Relaxed structures: Ia-3 AgSbF6(110) on P-4m2 HgCdTe2(100) [zincblende (110)]

1 cell of AgSbF6(110) on 2 of HgCdTe2(100), with [1-1-1] along [011]; the film is strained by −3.3% and −3.9% in the plane and +3.9% along its normal. The learned potential PET-MAD placed the film on the substrate, for up to three pairs of terminations. DFT then relaxed up to 6 Å on each side of the interface, with the rest of the substrate held and the rest of the film rigid, and the same atoms of each slab alone.

The interface (12 Ag, 10 Cd, 72 F, 10 Hg, 12 Sb and 20 Te atoms), relaxed in r2SCAN+rVV10:
136
Lattice="4.6089 6.5552 0 -4.6089 6.5552 0 0 0 57.6" pbc="T T F"
Te -2.307 4.779 7.054
Te 2.302 4.779 7.054
Hg -0.001 6.106 7.853
Hg -0.001 12.661 7.853
Cd -2.302 3.359 9.495
Cd 2.307 3.359 9.495
Te 0.002 1.704 9.596
Te 0.002 8.259 9.596
Hg 0 0 11.877
Te -2.304 4.909 11.877
Te 2.304 4.909 11.877
Hg 0 6.555 11.877
Te 0 1.646 14.181
Cd -2.304 3.278 14.181
Cd 2.304 3.278 14.181
Te 0 8.201 14.181
Hg 0 0 16.486
Te -2.304 4.909 16.486
Te 2.304 4.909 16.486
Hg 0 6.555 16.486
Te 0 1.646 18.79
Cd -2.304 3.278 18.79
Cd 2.304 3.278 18.79
Te 0 8.201 18.79
Hg 0 0 21.095
Te -2.304 4.909 21.095
Te 2.304 4.909 21.095
Hg 0 6.555 21.095
Te 0 1.646 23.399
Cd -2.304 3.278 23.399
Cd 2.304 3.278 23.399
Te 0 8.201 23.399
Te 2.356 5.003 25.625
Te -2.251 4.949 25.661
Hg -4.511 6.585 25.721
Hg 0.053 6.621 25.772
Cd 2.16 9.634 27.696
Cd -2.305 9.692 27.661
Te -0.042 1.67 27.968
Te -0.081 8.092 28.171
F -0.877 11.253 29.18
F -0.436 4.966 29.463
F -2.904 4.3 29.737
F 2.171 6.415 30.349
Ag 0.952 1.414 30.435
F 1.728 3.738 30.484
Ag 0.33 7.847 30.865
F -1.045 2.808 30.961
Sb -1.494 4.639 30.993
Sb 3.137 4.921 30.978
F -1.927 6.5 31.052
F -0.001 12.569 31.446
F -0.495 9.969 31.58
F -0.065 5.086 32.148
F -2.696 4.291 32.395
F 2.485 5.107 32.742
F 2.107 7.864 32.675
F -2.917 8.576 32.94
F -0.408 7.773 33.227
F -0.85 3.017 33.842
F 4.205 6.978 34.047
F -2.325 6.238 34.167
Ag 0.417 11.36 34.343
Sb -1.847 8.047 34.426
Sb 2.734 8.099 34.443
Ag 0.708 4.596 34.456
F -1.399 9.879 34.675
F 1.28 9.239 34.863
F 1.728 6.619 35.057
F -3.271 8.388 35.629
F -0.742 7.5 35.865
F -1.258 4.585 36.151
F 3.344 8.341 36.219
F -0.745 11.948 36.505
F 1.341 4.502 36.752
F -2.877 6.27 37.327
F 1.329 10.204 37.538
F -1.338 9.55 37.674
Sb -1.837 4.81 37.944
Sb 2.773 4.812 37.945
Ag 0.463 1.527 37.953
Ag 0.465 8.089 37.95
F 2.273 6.631 38.216
F -0.392 5.969 38.35
F -0.793 3.354 38.567
F -0.4 11.678 39.135
F 1.684 4.233 39.389
F -2.416 5.04 39.737
F -2.406 7.841 39.674
F 1.669 8.666 40.036
F -0.413 1.222 40.271
F -0.815 9.556 40.84
F -0.373 6.948 41.072
F 2.273 6.263 41.197
Ag 0.457 4.805 41.458
Sb -1.836 8.089 41.466
Sb 2.768 8.083 41.471
Ag 0.47 11.363 41.468
F -1.347 3.348 41.747
F 1.314 2.678 41.863
F -2.859 6.619 42.084
F 1.338 8.388 42.669
F 3.867 7.5 42.905
F -1.258 11.14 43.191
F -1.265 8.341 43.259
F -0.745 5.393 43.545
F 1.341 11.057 43.792
F 1.732 6.27 44.368
F 1.306 3.66 44.577
F -1.335 2.946 44.709
Ag 0.53 1.499 44.929
Sb -1.823 4.759 44.984
Sb 2.766 4.803 44.974
Ag 0.222 7.83 45.18
F -2.28 6.591 45.304
F -0.382 12.496 45.411
F -0.846 9.87 45.606
F -0.391 5.036 46.199
F -2.937 4.205 46.413
F 2.199 5.054 46.769
F 1.935 7.885 46.91
F 1.37 2.055 47.222
F -0.749 7.781 47.481
Ag 0.07 11.282 48.116
F -1.183 3.03 48.249
F 3.868 6.914 48.37
Ag 0.54 4.469 48.498
F -2.674 6.23 48.455
Sb -2.169 8.049 48.721
Sb 2.392 8.057 48.757
F -1.713 9.922 48.904
F 0.933 9.242 49.027
F 1.353 6.508 49.168
F 0.981 1.904 49.84
F -1.087 7.556 50.163
F 2.884 8.222 50.548

The strained slab of Ia-3 AgSbF6(110) alone (12 Ag, 72 F and 12 Sb atoms), relaxed in r2SCAN+rVV10:
96
Lattice="4.6089 6.5552 0 -4.6089 6.5552 0 0 0 35.84" pbc="T T F"
F -1.249 11.037 7.177
F -3.227 4.761 7.625
F -0.68 5.677 7.562
F 1.887 6.312 8.406
F -1.336 3.16 8.514
F 1.337 3.59 8.647
Sb 2.814 4.735 8.935
Sb -1.848 4.963 8.859
Ag 0.203 7.723 9.075
F -2.35 6.773 9.257
F -0.333 12.432 9.391
Ag 0.128 1.615 9.483
F -0.746 9.803 9.515
F -0.422 5.195 10.114
F -2.892 4.304 10.304
F 2.264 4.989 10.742
F 2.226 7.956 10.777
F -2.865 8.723 11.149
F -0.349 7.811 11.438
F -0.778 3.091 11.955
F -0.345 0.516 12.127
Ag 0.348 11.401 12.245
F -2.317 6.305 12.289
Ag 0.388 5.013 12.487
Sb -1.818 8.111 12.601
Sb 2.791 8.188 12.577
F -1.325 9.919 12.889
F 1.349 9.34 12.97
F 1.806 6.678 13.148
F -3.248 8.409 13.782
F -0.719 7.521 14.018
F -1.235 4.606 14.303
F -1.243 1.807 14.371
F -0.722 11.969 14.657
F 1.364 4.523 14.904
F -2.854 6.291 15.48
F 1.351 10.225 15.691
F -1.315 9.571 15.826
Ag 0.486 1.548 16.105
Sb -1.814 4.831 16.096
Sb 2.796 4.833 16.098
Ag 0.487 8.11 16.103
F 2.296 6.652 16.369
F -0.37 5.99 16.502
F -0.771 3.375 16.72
F -0.377 11.699 17.288
F 1.707 4.254 17.542
F -2.384 7.862 17.827
F -2.393 5.061 17.889
F 1.692 8.687 18.189
F -0.39 1.243 18.424
F -0.792 9.577 18.992
F -0.35 6.969 19.224
F 2.296 6.285 19.35
Ag 0.48 4.826 19.611
Sb -1.814 8.11 19.619
Sb 2.79 8.104 19.624
Ag 0.493 11.384 19.62
F -1.325 3.369 19.899
F 1.336 2.699 20.015
F -2.836 6.64 20.237
F 1.361 8.409 20.822
F 3.89 7.521 21.058
F -1.235 11.161 21.344
F -1.243 8.362 21.412
F -0.722 5.414 21.698
F 1.364 11.078 21.945
F 1.755 6.291 22.521
F 1.329 3.681 22.73
F -1.313 2.967 22.862
Ag 0.553 1.52 23.081
Sb -1.801 4.78 23.137
Sb 2.789 4.824 23.127
Ag 0.244 7.851 23.332
F -2.257 6.612 23.457
F -0.36 12.517 23.564
F -0.823 9.891 23.759
F -0.368 5.057 24.352
F -2.914 4.226 24.566
F 2.222 5.075 24.922
F 1.958 7.906 25.062
F 1.392 2.076 25.375
F -0.727 7.802 25.634
Ag 0.092 11.303 26.269
F -1.161 3.051 26.402
F 3.891 6.935 26.522
F -2.651 6.251 26.607
Ag 0.563 4.49 26.651
Sb -2.146 8.07 26.873
Sb 2.415 8.078 26.91
F -1.69 9.943 27.057
F 0.956 9.263 27.18
F 1.376 6.529 27.321
F 1.003 1.925 27.992
F -1.064 7.577 28.316
F 2.906 8.243 28.701

The interface (12 Ag, 10 Cd, 72 F, 10 Hg, 12 Sb and 20 Te atoms), relaxed in r2SCAN+rVV10:
136
Lattice="4.6089 6.5552 0 -4.6089 6.5552 0 0 0 57.6" pbc="T T F"
Te 0.003 1.51 7.039
Te 0.003 8.066 7.039
Cd -2.301 9.401 7.859
Cd 2.307 9.401 7.859
Hg 0.003 0.12 9.462
Hg 0.003 6.675 9.462
Te -2.304 4.975 9.63
Te 2.305 4.975 9.63
Te 0 1.646 11.884
Cd -2.304 3.278 11.884
Cd 2.304 3.278 11.884
Te 0 8.201 11.884
Hg 0 0 14.189
Te -2.304 4.909 14.189
Te 2.304 4.909 14.189
Hg 0 6.555 14.189
Te 0 1.646 16.493
Cd -2.304 3.278 16.493
Cd 2.304 3.278 16.493
Te 0 8.201 16.493
Hg 0 0 18.798
Te -2.304 4.909 18.798
Te 2.304 4.909 18.798
Hg 0 6.555 18.798
Te 0 1.646 21.102
Cd -2.304 3.278 21.102
Cd 2.304 3.278 21.102
Te 0 8.201 21.102
Hg 0 0 23.407
Te -2.304 4.909 23.407
Te 2.304 4.909 23.407
Hg 0 6.555 23.407
Te 0.032 1.745 25.622
Te 0.069 8.262 25.651
Cd -2.232 9.844 25.728
Cd -2.262 3.356 25.805
Hg -0.049 12.797 27.441
Hg -0.043 6.225 27.508
Te 2.292 4.817 28.064
Te -2.343 4.879 28.163
F -3.284 8.045 29.184
F 1.764 8.367 29.392
F -0.76 7.814 29.689
F -0.214 3.234 30.333
F 3.899 7.106 30.502
Ag 3.053 4.868 30.674
F 1.039 6.22 30.841
Ag -2.007 4.697 30.88
Sb 0.667 8.077 30.903
Sb 0.718 1.713 30.96
F 0.307 9.956 30.986
F -2.421 9.356 31.46
F -2.923 6.763 31.59
F 2.113 8.454 32.069
F -0.478 7.724 32.359
F 0.061 1.927 32.723
F -0.239 4.696 32.673
F -0.67 11.975 32.95
F -2.762 4.593 33.231
F 1.407 6.41 33.819
F 1.856 3.823 34.038
F -0.073 9.634 34.17
Ag -1.952 8.197 34.302
Sb 0.386 4.942 34.44
Ag 2.883 8.067 34.431
Sb 0.41 11.441 34.429
F -3.748 6.716 34.669
F -1.067 6.084 34.854
F -0.615 3.461 35.06
F 3.597 5.226 35.627
F 1.517 10.893 35.863
F 1.001 7.978 36.149
F 0.993 5.179 36.217
F 1.514 2.231 36.503
F 3.6 7.895 36.75
F -0.618 9.663 37.326
F -1.022 7.042 37.536
F -3.688 6.388 37.672
Sb 0.423 1.65 37.944
Ag -1.886 4.927 37.949
Sb 0.422 8.203 37.942
Ag 2.722 4.92 37.951
F -0.077 3.468 38.214
F 1.866 9.362 38.348
F 1.465 6.747 38.565
F -2.75 8.516 39.134
F -0.666 1.071 39.387
F -0.157 8.433 39.735
F -0.148 11.234 39.672
F -0.681 5.504 40.034
F 1.846 4.615 40.269
F -3.165 6.394 40.838
F 1.886 10.341 41.07
F -0.077 3.101 41.195
Sb 0.418 4.921 41.469
Ag -1.88 8.201 41.466
Ag 2.716 8.198 41.456
Sb 0.422 11.482 41.465
F 0.911 6.741 41.745
F 3.572 6.071 41.861
F -0.6 10.012 42.082
F -1.012 5.226 42.668
F 1.517 4.338 42.904
F 1.001 1.423 43.189
F -3.615 5.179 43.257
F 1.514 8.786 43.543
F -1.009 7.895 43.79
F -0.618 3.108 44.366
F 3.565 7.053 44.575
F 0.923 6.339 44.708
Ag 2.789 4.892 44.927
Sb 0.416 1.641 44.972
Sb 0.435 8.152 44.982
Ag -2.129 4.668 45.178
F -0.021 9.984 45.302
F 1.876 2.779 45.409
F -3.196 6.708 45.604
F 1.868 8.429 46.197
F -0.678 7.598 46.412
F -0.151 1.892 46.768
F -0.415 4.723 46.908
F 3.628 5.448 47.22
F -3.1 4.619 47.48
Ag -2.281 8.12 48.115
F 1.075 6.423 48.248
F 1.518 3.752 48.368
Ag 2.799 7.862 48.496
F -0.415 9.623 48.453
Sb 0.09 11.443 48.719
Sb 0.042 4.895 48.756
F -4.063 6.76 48.902
F -1.417 6.08 49.026
F -0.997 3.346 49.167
F 3.239 5.297 49.838
F 1.172 10.949 50.161
F 0.533 5.06 50.547
